Relaxed structures: P-6m2 GaSe(0001) on C2/c ZrMo2O8(20-1)

4 cells of GaSe(0001) on 1 of ZrMo2O8(20-1), with [11-20] along [1-12]; the film is strained by +4.4% and +0.6% in the plane and −1.4% along its normal. The learned potential PET-MAD placed the film on the substrate, for up to three pairs of terminations. DFT then relaxed up to 6 Å on each side of the interface, with the rest of the substrate held and the rest of the film rigid, and the same atoms of each slab alone.

The interface (32 Ga, 14 Mo, 56 O, 32 Se and 7 Zr atoms), relaxed in r2SCAN+rVV10:
141
Lattice="7.6354 0 0 -3.5977 6.7347 0 0 0 64" pbc="T T F"
O 0.929 1.634 6.781
O 3.979 4.65 7.329
O 0.951 5.08 7.591
O 6.562 0.326 8.068
Mo 2.72 5.354 8.245
Mo 0.837 1.684 8.457
Zr -0.742 5.107 8.679
O -0.652 3.045 8.79
O 2.068 2.796 8.879
O -2.042 6.686 9.025
O 3.27 5.142 9.965
O 0.58 5.867 9.985
O 4.703 1.836 10.397
O -0.061 1.362 10.458
O -1.761 4.481 10.456
Mo 6.156 2.631 10.705
Zr -3.094 6.199 11.188
Mo 0.744 6.066 11.779
O 2.475 0.007 11.867
O 2.492 6.571 12.073
O 0.6 4.526 12.407
O -1.344 2.558 12.474
O 4.366 4.685 12.646
O 0.554 0.717 13.197
O 2.455 2.802 13.154
O 4.185 0.552 13.348
Mo 2.316 1.175 13.582
Zr 6.149 1.076 13.996
Mo 4.445 4.477 14.409
O 3.015 5.831 14.644
O 4.871 2.706 14.794
O -1.821 5.365 14.838
O 2.537 1.204 15.346
O -0.185 1.964 15.41
O 0.575 4.537 15.918
O 5.116 0.462 15.961
O 3.375 4.071 16.112
Mo 1.944 5.426 16.346
Zr 3.838 2.092 16.76
Mo 0.036 1.992 17.174
O 5.803 2.616 17.408
O -0.103 0.366 17.602
O 1.798 2.451 17.559
O 2.024 5.217 18.11
O 3.668 0.526 18.174
O 3.893 3.292 18.726
O -1.841 5.377 18.682
O -0.111 3.127 18.877
Mo -1.98 3.751 19.111
Zr 1.853 3.651 19.525
Mo 3.747 0.317 19.938
O 2.317 1.672 20.173
O 0.575 5.282 20.323
O 5.116 1.206 20.367
O -1.781 3.785 20.869
O -0.109 0.363 21.134
O 3.096 4.466 21.05
O 0.778 3.011 21.438
O -0.943 6.639 21.656
Mo 1.174 1.233 21.758
Zr -0.502 4.641 22.308
Mo 3.232 4.392 22.819
O 3.173 2.737 23.131
O -2.63 4.985 23.107
O 1.43 5.052 23.064
O 1.076 0.94 23.535
O -0.777 3.034 23.54
O 5.274 0.929 24.538
O -0.563 5.858 24.539
O 3.188 5.343 24.693
Zr -2.581 6.186 24.909
Mo 1.304 6.063 24.999
Mo -0.423 2.695 25.28
O 0.972 3.686 25.509
O 0.137 0.988 25.894
O -1.687 3.529 26.104
O 1.365 6.122 26.682
Se 1.678 1.535 28.839
Se 3.689 4.916 28.806
Se 5.473 1.55 28.853
Se -0.182 4.89 28.875
Ga 7.367 0.408 29.938
Ga 1.754 3.782 29.928
Ga 3.562 0.398 29.962
Ga 5.546 3.764 29.971
Ga 3.55 0.405 32.392
Ga 7.368 0.404 32.379
Ga 1.754 3.775 32.377
Ga 5.559 3.773 32.394
Se 1.657 1.539 33.499
Se 5.474 1.539 33.499
Se -0.142 4.907 33.499
Se 3.676 4.907 33.499
Se 3.543 0.405 36.727
Se 7.361 0.405 36.727
Se 1.744 3.772 36.727
Se 5.562 3.772 36.727
Ga -0.183 2.639 37.844
Ga 3.634 2.639 37.844
Ga -1.982 6.006 37.844
Ga 1.835 6.006 37.844
Ga -0.184 2.641 40.279
Ga 3.634 2.641 40.279
Ga -1.983 6.009 40.279
Ga 1.835 6.009 40.279
Se 3.542 0.407 41.397
Se 7.36 0.407 41.397
Se 1.743 3.775 41.397
Se 5.561 3.775 41.397
Se 1.657 1.536 44.628
Se 5.475 1.536 44.628
Se -0.142 4.904 44.628
Se 3.676 4.904 44.628
Ga 3.549 0.402 45.746
Ga 7.367 0.402 45.746
Ga 1.75 3.77 45.746
Ga 5.568 3.77 45.746
Ga 3.548 0.405 48.182
Ga 7.366 0.405 48.182
Ga 1.749 3.772 48.182
Ga 5.567 3.772 48.182
Se 1.657 1.539 49.302
Se 5.474 1.539 49.302
Se -0.142 4.907 49.302
Se 3.676 4.907 49.302
Se 3.543 0.405 52.53
Se 7.361 0.405 52.53
Se 1.744 3.772 52.53
Se 5.562 3.772 52.53
Ga -0.181 2.638 53.649
Ga 3.636 2.638 53.649
Ga -1.98 6.005 53.649
Ga 1.838 6.005 53.649
Ga -0.184 2.641 56.094
Ga 3.634 2.641 56.094
Ga -1.983 6.009 56.094
Ga 1.835 6.009 56.094
Se 3.543 0.408 57.214
Se 7.361 0.408 57.214
Se 1.745 3.775 57.214
Se 5.562 3.775 57.214

The strained slab of P-6m2 GaSe(0001) alone (32 Ga and 32 Se atoms), relaxed in r2SCAN+rVV10:
64
Lattice="7.6354 0 0 -3.5977 6.7347 0 0 0 43.2" pbc="T T F"
Se 1.66 1.538 7.399
Se 5.477 1.538 7.399
Se -0.139 4.905 7.399
Se 3.679 4.905 7.399
Ga 3.549 0.405 8.52
Ga 7.367 0.405 8.52
Ga 1.75 3.772 8.52
Ga 5.568 3.772 8.52
Ga 3.553 0.4 10.964
Ga 7.37 0.4 10.964
Ga 1.754 3.768 10.964
Ga 5.572 3.768 10.964
Se 1.66 1.535 12.086
Se 5.478 1.535 12.086
Se -0.139 4.903 12.086
Se 3.679 4.903 12.086
Se 3.547 0.401 15.314
Se 7.364 0.401 15.314
Se 1.748 3.768 15.314
Se 5.566 3.768 15.314
Ga -0.18 2.635 16.431
Ga 3.638 2.635 16.431
Ga -1.979 6.002 16.431
Ga 1.839 6.002 16.431
Ga -0.181 2.637 18.866
Ga 3.637 2.637 18.866
Ga -1.979 6.005 18.866
Ga 1.838 6.005 18.866
Se 3.546 0.403 19.984
Se 7.364 0.403 19.984
Se 1.747 3.771 19.984
Se 5.565 3.771 19.984
Se 1.661 1.532 23.215
Se 5.479 1.532 23.215
Se -0.138 4.899 23.215
Se 3.68 4.899 23.215
Ga 3.552 0.398 24.332
Ga 7.37 0.398 24.332
Ga 1.754 3.766 24.332
Ga 5.571 3.766 24.332
Ga 3.552 0.401 26.769
Ga 7.369 0.401 26.769
Ga 1.753 3.768 26.769
Ga 5.571 3.768 26.769
Se 1.66 1.535 27.889
Se 5.478 1.535 27.889
Se -0.139 4.903 27.889
Se 3.679 4.903 27.889
Se 3.547 0.401 31.117
Se 7.364 0.401 31.117
Se 1.748 3.768 31.117
Se 5.566 3.768 31.117
Ga -0.178 2.634 32.236
Ga 3.64 2.634 32.236
Ga -1.976 6.001 32.236
Ga 1.841 6.001 32.236
Ga -0.18 2.637 34.681
Ga 3.638 2.637 34.681
Ga -1.979 6.005 34.681
Ga 1.839 6.005 34.681
Se 3.547 0.404 35.801
Se 7.365 0.404 35.801
Se 1.748 3.771 35.801
Se 5.566 3.771 35.801

The interface (32 Ga, 14 Mo, 56 O, 32 Se and 7 Zr atoms), relaxed in r2SCAN+rVV10:
141
Lattice="7.6354 0 0 -3.5977 6.7347 0 0 0 64" pbc="T T F"
O 0.929 1.634 6.755
O 3.979 4.65 7.304
O 0.951 5.08 7.566
O 6.562 0.326 8.042
Mo 2.72 5.354 8.219
Mo 0.837 1.684 8.432
Zr -0.742 5.107 8.653
O -0.652 3.045 8.765
O 2.068 2.796 8.853
O -2.042 6.686 9
O 3.27 5.142 9.94
O 0.58 5.867 9.959
O -0.061 1.362 10.432
O 4.703 1.836 10.371
O -1.761 4.481 10.43
Mo 6.156 2.631 10.679
Zr -3.094 6.199 11.162
O 2.475 0.007 11.841
Mo 0.744 6.066 11.754
O 2.492 6.571 12.047
O -1.344 2.558 12.448
O 0.6 4.526 12.382
O 4.366 4.685 12.62
O 2.455 2.802 13.128
O 0.554 0.717 13.171
O 4.185 0.552 13.322
Mo 2.316 1.175 13.556
Zr 6.149 1.076 13.97
Mo 4.445 4.477 14.384
O 3.015 5.831 14.618
O 4.871 2.706 14.769
O -1.821 5.365 14.812
O 2.537 1.204 15.32
O -0.185 1.964 15.384
O 5.116 0.462 15.936
O 0.575 4.537 15.893
O 3.375 4.071 16.087
Mo 1.944 5.426 16.321
Zr 3.838 2.092 16.735
Mo 0.036 1.992 17.148
O 5.803 2.616 17.383
O 1.798 2.451 17.533
O -0.103 0.366 17.577
O 3.668 0.526 18.149
O 2.024 5.217 18.085
O 3.893 3.292 18.7
O -1.841 5.377 18.657
O -0.111 3.127 18.851
Mo -1.98 3.751 19.085
Zr 1.853 3.651 19.499
Mo 3.747 0.317 19.913
O 2.317 1.672 20.147
O 5.116 1.206 20.341
O 0.575 5.282 20.298
O -1.782 3.784 20.844
O 3.096 4.462 21.023
O -0.11 0.36 21.099
O 0.774 3.008 21.413
O -0.945 6.638 21.629
Mo 1.17 1.231 21.727
Zr -0.506 4.638 22.285
Mo 3.23 4.387 22.792
O 1.43 5.048 23.034
O 3.172 2.732 23.104
O -2.634 4.983 23.076
O 1.067 0.942 23.506
O -0.78 3.037 23.522
O 5.275 0.924 24.506
O -0.566 5.85 24.497
O 3.188 5.342 24.668
Zr -2.582 6.188 24.875
Mo 1.301 6.059 24.968
Mo -0.41 2.69 25.259
O 0.983 3.684 25.48
O 0.148 0.984 25.875
O -1.669 3.508 26.103
O 1.339 6.124 26.649
Se 3.718 4.854 28.836
Se 1.711 1.472 28.878
Se 5.521 1.483 28.873
Se -0.128 4.82 28.904
Ga -0.201 2.594 29.998
Ga 3.638 2.621 29.972
Ga -2.007 5.97 29.996
Ga 1.817 5.978 29.955
Ga -0.191 2.602 32.426
Ga 3.628 2.612 32.413
Ga -1.996 5.974 32.426
Ga 1.83 5.972 32.4
Se 1.699 1.472 33.529
Se 5.517 1.472 33.529
Se -0.1 4.84 33.529
Se 3.718 4.84 33.529
Se 3.583 0.342 36.76
Se 7.401 0.342 36.76
Se 1.784 3.709 36.76
Se 5.602 3.709 36.76
Ga 1.692 1.476 37.877
Ga 5.509 1.476 37.877
Ga -0.107 4.843 37.877
Ga 3.711 4.843 37.877
Ga 1.694 1.476 40.313
Ga 5.512 1.476 40.313
Ga -0.105 4.844 40.313
Ga 3.713 4.844 40.313
Se 3.586 0.343 41.434
Se 7.404 0.343 41.434
Se 1.787 3.71 41.434
Se 5.605 3.71 41.434
Se 1.696 1.472 44.662
Se 5.514 1.472 44.662
Se -0.102 4.839 44.662
Se 3.715 4.839 44.662
Ga -0.194 2.605 45.779
Ga 3.624 2.605 45.779
Ga -1.992 5.972 45.779
Ga 1.825 5.972 45.779
Ga -0.191 2.605 48.214
Ga 3.627 2.605 48.214
Ga -1.99 5.973 48.214
Ga 1.828 5.973 48.214
Se 1.699 1.472 49.332
Se 5.517 1.472 49.332
Se -0.1 4.84 49.332
Se 3.718 4.84 49.332
Se 3.583 0.342 52.563
Se 7.401 0.342 52.563
Se 1.784 3.709 52.563
Se 5.602 3.709 52.563
Ga 1.69 1.477 53.683
Ga 5.508 1.477 53.683
Ga -0.108 4.844 53.683
Ga 3.709 4.844 53.683
Ga 1.696 1.475 56.128
Ga 5.514 1.475 56.128
Ga -0.103 4.842 56.128
Ga 3.715 4.842 56.128
Se 3.586 0.343 57.249
Se 7.404 0.343 57.249
Se 1.787 3.71 57.249
Se 5.605 3.71 57.249

The strained slab of P-6m2 GaSe(0001) alone (32 Ga and 32 Se atoms), relaxed in r2SCAN+rVV10:
64
Lattice="7.6354 0 0 -3.5977 6.7347 0 0 0 43.2" pbc="T T F"
Se 1.696 1.467 7.399
Se 5.514 1.467 7.399
Se -0.103 4.834 7.399
Se 3.715 4.834 7.399
Ga -0.195 2.6 8.519
Ga 3.623 2.6 8.519
Ga -1.994 5.967 8.519
Ga 1.824 5.967 8.519
Ga -0.196 2.601 10.961
Ga 3.621 2.601 10.961
Ga -1.995 5.968 10.961
Ga 1.823 5.968 10.961
Se 1.695 1.468 12.08
Se 5.513 1.468 12.08
Se -0.104 4.835 12.08
Se 3.714 4.835 12.08
Se 3.579 0.337 15.311
Se 7.397 0.337 15.311
Se 1.78 3.704 15.311
Se 5.598 3.704 15.311
Ga 1.688 1.471 16.429
Ga 5.505 1.471 16.429
Ga -0.111 4.838 16.429
Ga 3.707 4.838 16.429
Ga 1.69 1.471 18.865
Ga 5.508 1.471 18.865
Ga -0.109 4.839 18.865
Ga 3.709 4.839 18.865
Se 3.582 0.338 19.985
Se 7.4 0.338 19.985
Se 1.783 3.705 19.985
Se 5.601 3.705 19.985
Se 1.692 1.467 23.213
Se 5.51 1.467 23.213
Se -0.106 4.834 23.213
Se 3.711 4.834 23.213
Ga -0.198 2.6 24.331
Ga 3.62 2.6 24.331
Ga -1.996 5.967 24.331
Ga 1.821 5.967 24.331
Ga -0.195 2.6 26.765
Ga 3.623 2.6 26.765
Ga -1.994 5.968 26.765
Ga 1.824 5.968 26.765
Se 1.695 1.468 27.883
Se 5.513 1.468 27.883
Se -0.104 4.835 27.883
Se 3.714 4.835 27.883
Se 3.579 0.337 31.114
Se 7.397 0.337 31.114
Se 1.78 3.704 31.114
Se 5.598 3.704 31.114
Ga 1.687 1.472 32.235
Ga 5.504 1.472 32.235
Ga -0.112 4.839 32.235
Ga 3.705 4.839 32.235
Ga 1.692 1.47 34.679
Ga 5.51 1.47 34.679
Ga -0.107 4.837 34.679
Ga 3.711 4.837 34.679
Se 3.582 0.338 35.801
Se 7.4 0.338 35.801
Se 1.783 3.705 35.801
Se 5.601 3.705 35.801
